Relaxed structures from a DFT study of the gas-phase protolysis Ta((CH3)3CN)(N(CH3)2)3 + HCl → Ta((CH3)3CN)(N(CH3)2)2Cl + HN(CH3)2

They can include metastable forms and fragments. Learned potentials proposed many of the starting structures.

A free molecule (8 C, 1 Cl, 21 H, 3 N and 1 Ta atoms, singlet), relaxed in ωB97X-D3(BJ):
34
pbc="F F F"
Ta 0.848 -0.736 0.162
C -1.38 2.354 1.424
H -1.169 1.882 2.396
H -2.231 1.831 0.96
H -1.672 3.402 1.603
C -0.145 2.28 0.515
C 1.044 2.989 1.18
H 1.28 2.515 2.145
H 0.82 4.054 1.356
H 1.937 2.919 0.539
C -0.453 2.925 -0.843
H -0.721 3.987 -0.72
H 0.425 2.864 -1.505
H -1.295 2.41 -1.332
N 0.2 0.893 0.307
C 1.308 -2.474 -2.147
H 1.73 -3.004 -1.275
H 0.506 -3.107 -2.571
H 2.121 -2.401 -2.892
N 0.821 -1.156 -1.771
C 0.321 -0.399 -2.901
H 1.112 -0.249 -3.66
H -0.033 0.584 -2.567
H -0.52 -0.924 -3.394
C -0.065 -3.316 1.196
H 0.91 -3.507 0.716
H 0.017 -3.693 2.232
H -0.826 -3.922 0.668
N -0.389 -1.898 1.178
C -1.632 -1.598 1.86
H -1.83 -0.52 1.821
H -2.484 -2.128 1.393
H -1.587 -1.908 2.922
Cl 3.034 -0.951 1.005

The products' complex (10 C, 1 Cl, 28 H, 4 N and 1 Ta atoms, singlet), relaxed in ωB97X-D3(BJ):
44
pbc="F F F"
Ta 0.535 -0.561 -0.358
C -1.229 2.659 -1.9
H -1.499 3.72 -2.028
H -0.528 2.375 -2.699
H -2.144 2.057 -2.009
C -0.592 2.425 -0.522
C -1.614 2.752 0.577
H -1.941 3.802 0.511
H -1.182 2.588 1.577
H -2.499 2.105 0.477
C 0.653 3.315 -0.379
H 1.127 3.169 0.605
H 1.391 3.059 -1.154
H 0.392 4.381 -0.477
N -0.193 1.043 -0.405
C -1.765 -1.243 1.66
H -1.766 -1.606 2.708
H -2.663 -1.669 1.167
H -1.877 -0.15 1.671
N -0.55 -1.611 0.969
C -0.354 -3.044 0.902
H 0.592 -3.291 0.386
H -1.168 -3.554 0.349
H -0.289 -3.501 1.91
C 0.507 -2.644 -2.508
H 1.237 -3.027 -1.779
H 1.059 -2.501 -3.457
H -0.255 -3.431 -2.67
N -0.096 -1.403 -2.058
C -1.056 -0.904 -3.02
H -1.857 -1.646 -3.209
H -1.522 0.016 -2.65
H -0.576 -0.683 -3.994
C 1.151 0.689 2.603
H 1.799 0.906 3.47
H 0.291 0.096 2.94
H 0.78 1.627 2.176
N 1.87 -0.07 1.571
C 2.482 -1.28 2.144
H 3.047 -1.808 1.365
H 3.16 -1.034 2.979
H 1.679 -1.93 2.519
Cl 2.853 -0.692 -1.14
H 2.612 0.503 1.18
